Relaxed structures: Ta7In

In Ta7In at 3 GPa, every Ta atom was replaced by Ti, Zr, Nb or Hf. Each began in the structure of Ta7In, and the atoms and the lattice relaxed at 3 GPa within its symmetry.

Ta7In (Cmmm), at 3 GPa, relaxed in GAM (VASP):
{"group": "Cmmm", "cell": {"a": 6.617, "b": 13.16, "c": 3.382}, "sites": [["In", "2b", 0, 0.5, 0], ["Ta", "2a", 0, 0, 0], ["Ta", "4i", 0, 0.2549, 0], ["Ta", "8q", 0.2331, 0.1297, 0.5]]}

Ti7In (Cmmm), at 3 GPa, relaxed in r2SCAN (VASP):
{"group": "Cmmm", "cell": {"a": 6.045, "b": 11.895, "c": 3.851}, "sites": [["In", "2b", 0, 0.5, 0], ["Ti", "2a", 0, 0, 0], ["Ti", "4i", 0, 0.2478, 0], ["Ti", "8q", 0.238, 0.1299, 0.5]]}

Ti7In (Cmmm), at 3 GPa, relaxed in PBEsol (VASP):
{"group": "Cmmm", "cell": {"a": 6.011, "b": 11.827, "c": 3.748}, "sites": [["In", "2b", 0, 0.5, 0], ["Ti", "2a", 0, 0, 0], ["Ti", "4i", 0, 0.2466, 0], ["Ti", "8q", 0.2382, 0.1302, 0.5]]}

Ti7In (Cmmm), at 3 GPa, relaxed in GAM (VASP):
{"group": "Cmmm", "cell": {"a": 6.077, "b": 11.983, "c": 3.839}, "sites": [["In", "2b", 0, 0.5, 0], ["Ti", "2a", 0, 0, 0], ["Ti", "4i", 0, 0.2469, 0], ["Ti", "8q", 0.2382, 0.1301, 0.5]]}

Zr7In (Cmmm), at 3 GPa, relaxed in r2SCAN (VASP):
{"group": "Cmmm", "cell": {"a": 6.457, "b": 12.931, "c": 4.264}, "sites": [["In", "2b", 0, 0.5, 0], ["Zr", "2a", 0, 0, 0], ["Zr", "4i", 0, 0.2552, 0], ["Zr", "8q", 0.249, 0.1245, 0.5]]}

Zr7In (Cmmm), at 3 GPa, relaxed in PBEsol (VASP):
{"group": "Cmmm", "cell": {"a": 6.412, "b": 12.814, "c": 4.162}, "sites": [["In", "2b", 0, 0.5, 0], ["Zr", "2a", 0, 0, 0], ["Zr", "4i", 0, 0.2529, 0], ["Zr", "8q", 0.2493, 0.3761, 0.5]]}

Zr7In (Cmmm), at 3 GPa, relaxed in GAM (VASP):
{"group": "Cmmm", "cell": {"a": 6.491, "b": 12.942, "c": 4.32}, "sites": [["In", "2b", 0, 0.5, 0], ["Zr", "2a", 0, 0, 0], ["Zr", "4i", 0, 0.2528, 0], ["Zr", "8q", 0.2495, 0.1246, 0.5]]}

Nb7In (Cmmm), at 3 GPa, relaxed in r2SCAN (VASP):
{"group": "Cmmm", "cell": {"a": 6.566, "b": 13.015, "c": 3.376}, "sites": [["In", "2b", 0, 0.5, 0], ["Nb", "2a", 0, 0, 0], ["Nb", "4i", 0, 0.2584, 0], ["Nb", "8q", 0.2327, 0.1302, 0.5]]}

Nb7In (Cmmm), at 3 GPa, relaxed in PBEsol (VASP):
{"group": "Cmmm", "cell": {"a": 6.51, "b": 12.897, "c": 3.341}, "sites": [["In", "2b", 0, 0.5, 0], ["Nb", "2a", 0, 0, 0], ["Nb", "4i", 0, 0.2583, 0], ["Nb", "8q", 0.233, 0.1301, 0.5]]}

Nb7In (Cmmm), at 3 GPa, relaxed in GAM (VASP):
{"group": "Cmmm", "cell": {"a": 6.617, "b": 13.092, "c": 3.385}, "sites": [["In", "2b", 0, 0.5, 0], ["Nb", "2a", 0, 0, 0], ["Nb", "4i", 0, 0.2568, 0], ["Nb", "8q", 0.2333, 0.1299, 0.5]]}

Hf7In (Cmmm), at 3 GPa, relaxed in r2SCAN (VASP):
{"group": "Cmmm", "cell": {"a": 6.378, "b": 12.588, "c": 4.274}, "sites": [["Hf", "2a", 0, 0, 0], ["Hf", "4i", 0, 0.2516, 0], ["Hf", "8q", 0.2454, 0.1266, 0.5], ["In", "2b", 0, 0.5, 0]]}

Hf7In (Cmmm), at 3 GPa, relaxed in PBEsol (VASP):
{"group": "Cmmm", "cell": {"a": 6.305, "b": 12.497, "c": 4.214}, "sites": [["Hf", "2a", 0, 0, 0], ["Hf", "4i", 0, 0.252, 0], ["Hf", "8q", 0.2473, 0.1259, 0.5], ["In", "2b", 0, 0.5, 0]]}

Hf7In (Cmmm), at 3 GPa, relaxed in GAM (VASP):
{"group": "Cmmm", "cell": {"a": 6.406, "b": 12.692, "c": 4.324}, "sites": [["Hf", "2a", 0, 0, 0], ["Hf", "4i", 0, 0.2507, 0], ["Hf", "8q", 0.2459, 0.1263, 0.5], ["In", "2b", 0, 0.5, 0]]}
